Relaxed structures from a DFT study of the reaction Si2Cl6 → SiCl3* + SiCl3* (dissociative adsorption; SiCl3 = trichlorosilyl) on bare β-Si3N4(0001)

They can include metastable forms, forms that only their symmetry keeps from distorting, and reference structures, such as a clean host or a free molecule. Many lattices were held, and may come from another functional. Learned potentials proposed many of the starting structures, and made any amorphous part.

A slab (6 Cl, 18 H, 60 N and 47 Si atoms), relaxed in r2SCAN+rVV10 with the first 60 atoms held:
131
Lattice="13.1581 0 0 -6.5791 11.3953 0 0 0 25" pbc="T T F"
H 10.907 0.976 6
H 6.859 1.361 6
H 1.971 1.461 6
H 4.328 4.775 6
H 0.28 5.159 6
H 8.55 5.26 6
H -2.251 8.573 6
H 6.859 8.958 6
H 1.971 9.058 6
H 4.546 1.866 6.36
H -0.657 2.727 6.36
H 9.269 3.005 6.359
H -2.033 5.664 6.36
H 5.922 6.525 6.36
H 2.689 6.803 6.359
H 4.546 9.463 6.36
H -0.657 10.323 6.36
H -3.89 10.602 6.359
N 8.772 0 7.197
Si 10.487 0.212 7.197
Si 7.731 1.379 7.197
Si 1.52 2.207 7.197
N -0.203 2.392 7.197
N 4.609 2.426 7.197
N 8.752 2.779 7.197
N 2.193 3.798 7.197
Si 3.908 4.011 7.197
Si 1.152 5.177 7.197
Si 8.099 6.006 7.197
N -1.97 6.225 7.197
N 6.376 6.191 7.197
N 2.173 6.577 7.197
N -4.386 7.597 7.197
Si -2.672 7.809 7.197
Si 7.731 8.975 7.197
Si 1.52 9.804 7.197
N -0.203 9.989 7.197
N 4.609 10.023 7.197
N -4.406 10.375 7.197
N 4.386 0 8.649
N 10.985 1.02 8.649
N 1.97 1.372 8.649
N 6.783 1.406 8.649
Si 5.059 1.591 8.649
Si -1.152 2.42 8.649
Si 9.251 3.586 8.649
N -2.193 3.799 8.649
N 4.406 4.818 8.649
N 0.203 5.205 8.649
N 8.549 5.171 8.649
Si -1.52 5.389 8.649
Si 5.427 6.218 8.649
Si 2.672 7.384 8.649
N 4.386 7.597 8.649
N -2.173 8.617 8.649
N 1.97 8.969 8.649
N 6.782 9.003 8.649
Si 5.059 9.188 8.649
Si -1.152 10.017 8.649
Si -3.908 11.183 8.649
Si 10.5 0.188 10.088
Si 7.752 1.397 10.063
Si 1.498 2.208 10.067
N -0.228 2.354 10.106
N 4.65 2.423 10.104
N 8.753 2.81 10.11
N 2.195 3.802 10.121
Si 3.924 3.983 10.069
Si 1.165 5.2 10.068
Si 8.07 6.007 10.073
N -1.937 6.213 10.108
N 6.344 6.161 10.113
N 2.161 6.612 10.102
N 8.755 7.6 10.129
Si -2.666 7.788 10.071
Si 7.737 9.015 10.111
Si 1.491 9.793 10.104
N -0.224 9.959 10.102
N 4.637 10.004 10.131
N -4.424 10.417 10.104
N 2.205 11.394 10.127
N 4.399 0.01 11.537
N 6.805 1.346 11.514
N 2.045 1.433 11.517
N 4.342 4.81 11.546
N 0.226 5.108 11.531
N 8.605 5.233 11.541
N -2.255 8.643 11.518
N 10.991 0.963 11.587
Si 5.082 1.575 11.615
Si -1.146 2.415 11.622
Si 9.249 3.608 11.633
N 10.967 3.785 11.595
Si -1.507 5.38 11.631
Si 5.424 6.176 11.637
Si 2.646 7.392 11.618
N 4.381 7.571 11.624
N 2.006 9.014 11.577
N 6.798 8.993 11.608
Si 5.078 9.123 11.578
Si -1.165 10.017 11.623
Si -3.88 11.194 11.615
Si 7.928 1.45 12.761
Si 1.379 2.316 12.784
Si 3.893 3.75 12.79
Si 1.377 5.198 12.769
Si 7.949 6.201 12.776
Si -2.703 7.602 12.772
Si 10.406 0.118 12.923
Si 1.316 9.835 12.945
N -0.202 2.42 13.015
N 4.666 2.372 13.042
N 8.783 2.784 13.025
N -1.939 6.212 13.022
N 6.364 6.177 13.023
N 2.225 6.528 12.993
Si 7.875 9.141 12.979
N -0.287 9.957 13.024
N -4.374 10.47 13.014
N 4.503 9.935 13.071
N 8.724 0.001 13.198
N -4.366 7.631 13.232
N 2.219 3.758 13.264
Si 4.42 9.171 14.622
Cl 2.022 8.907 14.748
Cl 11.152 1.166 14.81
Cl 6.789 9.251 14.877
Cl 4.492 7.279 15.342
Si 4.242 10.928 16.183
Cl 2.486 11.286 17.105
Cl 5.723 11.104 17.544

A slab (6 Cl, 18 H, 60 N and 47 Si atoms), relaxed in r2SCAN+rVV10 with the first 60 atoms held:
131
Lattice="13.1581 0 0 -6.5791 11.3953 0 0 0 25" pbc="T T F"
H 10.907 0.976 6
H 6.859 1.361 6
H 1.971 1.461 6
H 4.328 4.775 6
H 0.28 5.159 6
H 8.55 5.26 6
H -2.251 8.573 6
H 6.859 8.958 6
H 1.971 9.058 6
H 4.546 1.866 6.36
H -0.657 2.727 6.36
H 9.269 3.005 6.359
H -2.033 5.664 6.36
H 5.922 6.525 6.36
H 2.689 6.803 6.359
H 4.546 9.463 6.36
H -0.657 10.323 6.36
H -3.89 10.602 6.359
N 8.772 0 7.197
Si 10.487 0.212 7.197
Si 7.731 1.379 7.197
Si 1.52 2.207 7.197
N -0.203 2.392 7.197
N 4.609 2.426 7.197
N 8.752 2.779 7.197
N 2.193 3.798 7.197
Si 3.908 4.011 7.197
Si 1.152 5.177 7.197
Si 8.099 6.006 7.197
N -1.97 6.225 7.197
N 6.376 6.191 7.197
N 2.173 6.577 7.197
N -4.386 7.597 7.197
Si -2.672 7.809 7.197
Si 7.731 8.975 7.197
Si 1.52 9.804 7.197
N -0.203 9.989 7.197
N 4.609 10.023 7.197
N -4.406 10.375 7.197
N 4.386 0 8.649
N 10.985 1.02 8.649
N 1.97 1.372 8.649
N 6.783 1.406 8.649
Si 5.059 1.591 8.649
Si -1.152 2.42 8.649
Si 9.251 3.586 8.649
N -2.193 3.799 8.649
N 4.406 4.818 8.649
N 0.203 5.205 8.649
N 8.549 5.171 8.649
Si -1.52 5.389 8.649
Si 5.427 6.218 8.649
Si 2.672 7.384 8.649
N 4.386 7.597 8.649
N -2.173 8.617 8.649
N 1.97 8.969 8.649
N 6.782 9.003 8.649
Si 5.059 9.188 8.649
Si -1.152 10.017 8.649
Si -3.908 11.183 8.649
Si 7.755 1.381 10.047
Si 10.498 0.186 10.098
Si 1.504 2.218 10.063
N -0.219 2.371 10.098
N 4.641 2.44 10.09
N 8.76 2.799 10.115
N 2.199 3.81 10.123
Si 3.924 4 10.072
Si 1.171 5.206 10.069
Si 8.067 5.998 10.077
N -1.942 6.202 10.114
N 6.346 6.162 10.117
N 2.179 6.607 10.106
N 8.761 7.588 10.147
Si -2.657 7.788 10.074
Si 7.735 9.008 10.11
Si 1.49 9.78 10.124
N -0.222 9.974 10.089
N 4.643 10.004 10.141
N -4.424 10.41 10.098
N 2.197 11.386 10.116
N 4.388 0.038 11.494
N 2.042 1.438 11.51
N 6.786 1.425 11.482
N 0.228 5.101 11.533
N -2.224 8.657 11.512
N 10.981 0.973 11.552
Si 5.052 1.603 11.598
Si -1.132 2.37 11.611
Si 9.277 3.588 11.594
N 10.977 3.767 11.645
N 4.348 4.825 11.551
N 8.598 5.189 11.557
Si -1.494 5.378 11.636
Si 5.424 6.203 11.647
Si 2.66 7.394 11.634
N 4.396 7.609 11.649
N 1.969 8.979 11.598
N 6.815 8.995 11.618
Si 5.087 9.175 11.621
Si -1.159 10.063 11.598
Si -3.879 11.207 11.595
Si 7.841 1.261 12.745
Si 1.366 2.297 12.79
Si 3.873 3.765 12.792
Si 1.374 5.194 12.779
Si 7.969 6.212 12.772
Si -2.663 7.62 12.768
Si -5.225 9.142 12.945
N -0.216 2.334 13.021
N 4.653 2.388 13.033
N 8.786 2.654 13.023
N -1.916 6.223 13.016
N 6.389 6.196 13.02
N 2.258 6.498 12.994
Si 1.317 9.782 13.022
N -0.271 10.129 12.974
N -4.34 10.481 13.006
Si 10.487 0.276 13.058
N 4.646 10.054 13.146
N 2.184 11.32 13.096
N -4.328 7.633 13.214
N 2.199 3.743 13.267
Si 9.908 2.189 14.351
Si 4.841 9.332 14.678
Cl 1.758 8.928 14.834
Cl 6.993 9.241 14.967
Cl 10.936 3.745 15.12
Cl 4.471 7.435 15.186
Cl 8.569 1.666 15.842
Cl 4.396 10.617 16.172

A slab (6 Cl, 18 H, 60 N and 47 Si atoms), relaxed in r2SCAN+rVV10 with the first 60 atoms held:
131
Lattice="13.1581 0 0 -6.5791 11.3953 0 0 0 25" pbc="T T F"
H 10.907 0.976 6
H 6.859 1.361 6
H 1.971 1.461 6
H 4.328 4.775 6
H 0.28 5.159 6
H 8.55 5.26 6
H -2.251 8.573 6
H 6.859 8.958 6
H 1.971 9.058 6
H 4.546 1.866 6.36
H -0.657 2.727 6.36
H 9.269 3.005 6.359
H -2.033 5.664 6.36
H 5.922 6.525 6.36
H 2.689 6.803 6.359
H 4.546 9.463 6.36
H -0.657 10.323 6.36
H -3.89 10.602 6.359
N 8.772 0 7.197
Si 10.487 0.212 7.197
Si 7.731 1.379 7.197
Si 1.52 2.207 7.197
N -0.203 2.392 7.197
N 4.609 2.426 7.197
N 8.752 2.779 7.197
N 2.193 3.798 7.197
Si 3.908 4.011 7.197
Si 1.152 5.177 7.197
Si 8.099 6.006 7.197
N -1.97 6.225 7.197
N 6.376 6.191 7.197
N 2.173 6.577 7.197
N -4.386 7.597 7.197
Si -2.672 7.809 7.197
Si 7.731 8.975 7.197
Si 1.52 9.804 7.197
N -0.203 9.989 7.197
N 4.609 10.023 7.197
N -4.406 10.375 7.197
N 4.386 0 8.649
N 10.985 1.02 8.649
N 1.97 1.372 8.649
N 6.783 1.406 8.649
Si 5.059 1.591 8.649
Si -1.152 2.42 8.649
Si 9.251 3.586 8.649
N -2.193 3.799 8.649
N 4.406 4.818 8.649
N 0.203 5.205 8.649
N 8.549 5.171 8.649
Si -1.52 5.389 8.649
Si 5.427 6.218 8.649
Si 2.672 7.384 8.649
N 4.386 7.597 8.649
N -2.173 8.617 8.649
N 1.97 8.969 8.649
N 6.782 9.003 8.649
Si 5.059 9.188 8.649
Si -1.152 10.017 8.649
Si -3.908 11.183 8.649
Si 10.5 0.189 10.089
Si 7.752 1.396 10.063
Si 1.498 2.209 10.067
N -0.228 2.355 10.106
N 4.65 2.424 10.103
N 8.754 2.81 10.11
N 2.195 3.803 10.121
Si 3.925 3.983 10.068
Si 1.165 5.201 10.068
Si 8.07 6.008 10.071
N -1.936 6.214 10.108
N 6.344 6.16 10.112
N 2.162 6.612 10.102
N 8.755 7.6 10.129
Si -2.667 7.789 10.07
Si 7.737 9.016 10.11
Si 1.49 9.792 10.106
N -0.224 9.959 10.102
N 4.638 10.004 10.132
N -4.424 10.418 10.104
N 2.205 11.393 10.128
N 4.399 0.011 11.536
N 6.806 1.348 11.514
N 2.044 1.433 11.517
N 4.342 4.809 11.546
N 0.226 5.11 11.532
N 8.607 5.234 11.539
N -2.255 8.643 11.516
N 10.992 0.963 11.589
Si 5.083 1.575 11.614
Si -1.146 2.416 11.622
Si 9.249 3.609 11.632
N 10.967 3.786 11.593
Si -1.507 5.381 11.631
Si 5.424 6.177 11.637
Si 2.647 7.393 11.619
N 4.382 7.572 11.626
N 2.006 9.015 11.58
N 6.799 8.993 11.608
Si 5.079 9.124 11.579
Si -1.164 10.018 11.623
Si -3.878 11.195 11.615
Si 7.928 1.452 12.761
Si 1.379 2.316 12.785
Si 3.892 3.75 12.79
Si 1.379 5.198 12.768
Si 7.951 6.203 12.773
Si -2.701 7.603 12.771
Si 10.406 0.119 12.925
N -0.202 2.424 13.014
N 4.663 2.373 13.04
N 8.784 2.784 13.024
N -1.939 6.211 13.023
N 6.367 6.18 13.022
N 2.227 6.528 12.994
Si 7.879 9.14 12.975
Si 1.316 9.835 12.951
N -0.287 9.955 13.023
N -4.374 10.472 13.014
N 4.507 9.937 13.073
N 8.723 0.002 13.199
N -4.363 7.631 13.232
N 2.219 3.758 13.266
Si 4.435 9.172 14.625
Cl 11.15 1.168 14.812
Cl 2.024 8.914 14.756
Cl 6.794 9.244 14.877
Cl 4.493 7.278 15.341
Si 4.264 10.928 16.188
Cl 2.52 11.281 17.132
Cl 5.76 11.113 17.533

A slab (6 Cl, 18 H, 60 N and 47 Si atoms), relaxed in r2SCAN+rVV10 with the first 60 atoms held:
131
Lattice="13.1581 0 0 -6.5791 11.3953 0 0 0 25" pbc="T T F"
H 10.907 0.976 6
H 6.859 1.361 6
H 1.971 1.461 6
H 4.328 4.775 6
H 0.28 5.159 6
H 8.55 5.26 6
H -2.251 8.573 6
H 6.859 8.958 6
H 1.971 9.058 6
H 4.546 1.866 6.36
H -0.657 2.727 6.36
H 9.269 3.005 6.359
H -2.033 5.664 6.36
H 5.922 6.525 6.36
H 2.689 6.803 6.359
H 4.546 9.463 6.36
H -0.657 10.323 6.36
H -3.89 10.602 6.359
N 8.772 0 7.197
Si 10.487 0.212 7.197
Si 7.731 1.379 7.197
Si 1.52 2.207 7.197
N -0.203 2.392 7.197
N 4.609 2.426 7.197
N 8.752 2.779 7.197
N 2.193 3.798 7.197
Si 3.908 4.011 7.197
Si 1.152 5.177 7.197
Si 8.099 6.006 7.197
N -1.97 6.225 7.197
N 6.376 6.191 7.197
N 2.173 6.577 7.197
N -4.386 7.597 7.197
Si -2.672 7.809 7.197
Si 7.731 8.975 7.197
Si 1.52 9.804 7.197
N -0.203 9.989 7.197
N 4.609 10.023 7.197
N -4.406 10.375 7.197
N 4.386 0 8.649
N 10.985 1.02 8.649
N 1.97 1.372 8.649
N 6.783 1.406 8.649
Si 5.059 1.591 8.649
Si -1.152 2.42 8.649
Si 9.251 3.586 8.649
N -2.193 3.799 8.649
N 4.406 4.818 8.649
N 0.203 5.205 8.649
N 8.549 5.171 8.649
Si -1.52 5.389 8.649
Si 5.427 6.218 8.649
Si 2.672 7.384 8.649
N 4.386 7.597 8.649
N -2.173 8.617 8.649
N 1.97 8.969 8.649
N 6.782 9.003 8.649
Si 5.059 9.188 8.649
Si -1.152 10.017 8.649
Si -3.908 11.183 8.649
Si 10.494 0.206 10.091
Si 7.745 1.392 10.059
Si 1.499 2.2 10.075
N -0.222 2.362 10.099
N 4.632 2.415 10.104
N 8.744 2.803 10.097
N 2.195 3.796 10.123
Si 3.92 3.984 10.069
Si 1.175 5.204 10.068
Si 8.07 6.01 10.061
N -1.922 6.218 10.11
N 6.342 6.166 10.115
N 2.18 6.619 10.118
N 8.763 7.596 10.111
Si -2.664 7.782 10.066
Si 7.742 9.003 10.093
Si 1.496 9.799 10.095
N -0.227 9.945 10.114
N 4.654 10.024 10.148
N -4.429 10.414 10.11
N 2.195 11.392 10.107
N 10.912 1.066 11.535
N 6.771 1.324 11.496
N 2.035 1.416 11.539
N 4.319 4.839 11.537
N 0.243 5.119 11.53
N 8.637 5.221 11.499
N -2.262 8.619 11.529
Si 5.05 1.56 11.613
Si -1.151 2.435 11.608
Si 9.255 3.593 11.605
N -2.19 3.804 11.584
Si -1.487 5.379 11.63
Si 5.426 6.192 11.646
Si 2.676 7.406 11.647
N 6.816 8.92 11.576
N 2.051 9.038 11.579
Si 5.109 9.195 11.632
Si -1.174 9.99 11.636
Si -3.917 11.164 11.65
N -2.206 11.375 11.587
N 4.407 7.623 11.695
Si 7.881 1.462 12.747
Si 1.368 2.345 12.782
Si 3.891 3.771 12.785
Si 1.379 5.229 12.779
Si 7.959 6.104 12.759
Si -2.676 7.549 12.769
Si 7.902 9.005 12.918
Si 1.32 9.898 12.872
Si 10.403 0.306 12.959
N -0.21 2.437 12.998
N 4.651 2.384 13.028
N 8.717 2.809 12.99
N 6.38 6.041 13.014
N -1.873 6.191 13.047
N 2.203 6.576 13.029
N -0.276 9.901 13.038
N -4.436 10.386 13.036
N 8.697 0.007 13.138
N 4.761 10.236 13.088
N -4.34 7.531 13.213
N 2.219 3.784 13.263
Cl 6.501 8.413 14.661
Si 5.329 10.195 14.713
Cl 10.77 1.242 14.757
Cl 1.956 8.865 15.014
Cl -6.377 11.294 15.658
Si 3.613 9.515 16.169
Cl 4.149 7.839 17.183
Cl 2.93 10.884 17.487

A slab (6 Cl, 18 H, 60 N and 47 Si atoms), relaxed in r2SCAN+rVV10 with the first 60 atoms held:
131
Lattice="13.1581 0 0 -6.5791 11.3953 0 0 0 25" pbc="T T F"
H 10.907 0.976 6
H 6.859 1.361 6
H 1.971 1.461 6
H 4.328 4.775 6
H 0.28 5.159 6
H 8.55 5.26 6
H -2.251 8.573 6
H 6.859 8.958 6
H 1.971 9.058 6
H 4.546 1.866 6.36
H -0.657 2.727 6.36
H 9.269 3.005 6.359
H -2.033 5.664 6.36
H 5.922 6.525 6.36
H 2.689 6.803 6.359
H 4.546 9.463 6.36
H -0.657 10.323 6.36
H -3.89 10.602 6.359
N 8.772 0 7.197
Si 10.487 0.212 7.197
Si 7.731 1.379 7.197
Si 1.52 2.207 7.197
N -0.203 2.392 7.197
N 4.609 2.426 7.197
N 8.752 2.779 7.197
N 2.193 3.798 7.197
Si 3.908 4.011 7.197
Si 1.152 5.177 7.197
Si 8.099 6.006 7.197
N -1.97 6.225 7.197
N 6.376 6.191 7.197
N 2.173 6.577 7.197
N -4.386 7.597 7.197
Si -2.672 7.809 7.197
Si 7.731 8.975 7.197
Si 1.52 9.804 7.197
N -0.203 9.989 7.197
N 4.609 10.023 7.197
N -4.406 10.375 7.197
N 4.386 0 8.649
N 10.985 1.02 8.649
N 1.97 1.372 8.649
N 6.783 1.406 8.649
Si 5.059 1.591 8.649
Si -1.152 2.42 8.649
Si 9.251 3.586 8.649
N -2.193 3.799 8.649
N 4.406 4.818 8.649
N 0.203 5.205 8.649
N 8.549 5.171 8.649
Si -1.52 5.389 8.649
Si 5.427 6.218 8.649
Si 2.672 7.384 8.649
N 4.386 7.597 8.649
N -2.173 8.617 8.649
N 1.97 8.969 8.649
N 6.782 9.003 8.649
Si 5.059 9.188 8.649
Si -1.152 10.017 8.649
Si -3.908 11.183 8.649
N 8.769 0.007 10.124
Si 10.489 0.186 10.082
Si 7.739 1.406 10.073
Si 1.514 2.205 10.099
N -0.213 2.381 10.087
N 4.649 2.418 10.109
N 8.736 2.814 10.106
N 2.193 3.792 10.126
Si 3.916 3.988 10.07
Si 1.148 5.2 10.128
Si 8.06 6.011 10.07
N -1.942 6.22 10.095
N 6.34 6.171 10.114
N 2.156 6.612 10.097
N 8.764 7.602 10.139
Si -2.656 7.789 10.072
Si 7.743 9.014 10.098
Si 1.496 9.803 10.07
N -0.223 9.96 10.105
N 4.638 10.011 10.125
N -4.416 10.419 10.11
N 10.988 0.989 11.527
Si -1.226 2.461 11.476
N 10.924 3.816 11.528
N 4.33 4.826 11.535
N 8.544 5.212 11.539
N -2.225 8.635 11.536
N 2.078 9.045 11.528
N 4.4 0.014 11.571
N 1.933 1.394 11.599
N 6.824 1.358 11.557
Si 5.081 1.594 11.639
Si 9.222 3.616 11.617
N 0.208 5.125 11.59
Si -1.503 5.391 11.61
Si 5.404 6.186 11.639
Si 2.651 7.366 11.621
N 4.386 7.589 11.613
N 6.797 8.985 11.586
Si 5.072 9.137 11.573
Si -1.156 10.02 11.628
Si -3.889 11.188 11.635
Si 7.98 1.434 12.794
Si 3.799 3.774 12.759
Si 7.911 6.166 12.786
Si -2.74 7.584 12.76
Si 1.386 9.974 12.76
N -0.305 2.442 12.933
Si 7.902 9.076 12.907
Si 10.592 0.255 13.034
Si 1.397 2.28 12.955
N 4.603 2.408 13.025
N 8.848 2.768 13.029
N -2.067 6.159 12.984
N 6.33 6.202 13.045
N 2.151 6.603 12.974
N -0.195 10.035 13.011
N -4.333 10.38 13.016
Si 1.181 5.308 13.06
N 4.627 9.999 13.081
N 2.16 3.786 13.212
N 8.764 7.594 13.23
N 8.841 0.001 13.263
Si 12.069 1.699 14.246
Si 4.771 9.296 14.616
Cl 0.149 5.235 14.834
Cl 1.031 1.125 14.887
Cl 6.834 8.988 14.976
Cl 3.897 7.591 15.11
Cl 11.372 2.688 15.854
Cl 4.268 10.636 16.07

A slab (6 Cl, 18 H, 60 N and 47 Si atoms), relaxed in r2SCAN+rVV10 with the first 60 atoms held:
131
Lattice="13.1581 0 0 -6.5791 11.3953 0 0 0 25" pbc="T T F"
H 10.907 0.976 6
H 6.859 1.361 6
H 1.971 1.461 6
H 4.328 4.775 6
H 0.28 5.159 6
H 8.55 5.26 6
H -2.251 8.573 6
H 6.859 8.958 6
H 1.971 9.058 6
H 4.546 1.866 6.36
H -0.657 2.727 6.36
H 9.268 3.005 6.359
H -2.033 5.664 6.36
H 5.922 6.525 6.36
H 2.69 6.803 6.359
H 4.546 9.463 6.36
H -0.657 10.323 6.36
H -3.89 10.602 6.359
N 8.772 0 7.197
Si 10.487 0.212 7.197
Si 7.731 1.378 7.197
Si 1.52 2.207 7.197
N -0.203 2.392 7.197
N 4.609 2.426 7.197
N 8.752 2.779 7.197
N 2.193 3.798 7.197
Si 3.908 4.011 7.197
Si 1.152 5.177 7.197
Si 8.099 6.006 7.197
N -1.97 6.225 7.197
N 6.376 6.19 7.197
N 2.173 6.577 7.197
N -4.386 7.597 7.197
Si -2.672 7.809 7.197
Si 7.731 8.975 7.197
Si 1.52 9.804 7.197
N -0.203 9.989 7.197
N 4.609 10.023 7.197
N -4.406 10.375 7.197
N 4.386 0 8.649
N 10.985 1.02 8.649
N 1.97 1.372 8.649
N 6.782 1.406 8.649
Si 5.059 1.591 8.649
Si -1.152 2.42 8.649
Si 9.251 3.586 8.649
N -2.193 3.798 8.649
N 4.406 4.818 8.649
N 0.203 5.205 8.649
N 8.549 5.171 8.649
Si -1.52 5.39 8.649
Si 5.427 6.218 8.649
Si 2.672 7.384 8.649
N 4.386 7.597 8.649
N -2.173 8.617 8.649
N 1.97 8.969 8.649
N 6.782 9.003 8.649
Si 5.059 9.188 8.649
Si -1.152 10.017 8.649
Si -3.908 11.183 8.649
N 8.773 0.01 10.117
Si 10.5 0.198 10.113
Si 7.747 1.408 10.072
Si 1.502 2.208 10.069
N -0.22 2.354 10.099
N 4.66 2.426 10.109
N 8.748 2.817 10.109
N 2.201 3.801 10.114
Si 3.928 3.987 10.073
Si 1.168 5.196 10.066
Si 8.069 6.005 10.074
N -1.936 6.217 10.104
N 6.341 6.163 10.114
N 2.158 6.617 10.107
N 8.754 7.601 10.134
Si -2.668 7.787 10.069
Si 7.732 9.017 10.111
Si 1.498 9.816 10.067
N -0.221 9.957 10.102
N 4.637 10.011 10.132
N -4.422 10.42 10.11
N 6.812 1.347 11.54
N 2.056 1.443 11.526
N 0.225 5.087 11.522
N 8.617 5.225 11.538
N -2.253 8.646 11.518
N 2.047 9.049 11.536
N 4.407 0.006 11.559
N 10.969 0.971 11.586
Si 5.084 1.581 11.626
Si -1.155 2.385 11.604
Si 9.266 3.599 11.624
N -2.178 3.781 11.582
N 4.321 4.836 11.553
Si -1.502 5.374 11.619
Si 5.418 6.202 11.638
Si 2.639 7.407 11.622
N 4.374 7.6 11.64
N 6.795 8.99 11.61
Si 5.064 9.172 11.606
Si -1.165 10.007 11.619
Si -3.881 11.199 11.625
Si 7.939 1.439 12.797
Si 1.362 2.323 12.789
Si 3.866 3.764 12.788
Si 1.347 5.237 12.775
Si 7.96 6.185 12.773
Si -2.694 7.594 12.765
Si 1.332 9.986 12.761
Si -5.257 9.117 12.946
N -0.222 2.318 13.004
N 4.64 2.388 13.036
N 8.805 2.772 13.016
N -1.907 6.224 13.003
N 6.378 6.192 13.01
N 2.106 6.621 12.999
N -0.246 9.962 13.021
N -4.376 10.459 13.024
Si 10.526 0.306 13.128
N 4.578 10.007 13.123
N -4.352 7.617 13.228
N 2.182 11.391 13.238
N 2.187 3.788 13.257
Si 4.733 9.161 14.596
Cl 4.225 7.261 14.941
Si 10.997 1.833 14.967
Cl -1.964 3.862 14.956
Cl 6.847 9.128 14.977
Cl -0.508 1.175 16.028
Cl 3.883 10.123 16.135
Cl 9.326 1.659 16.196
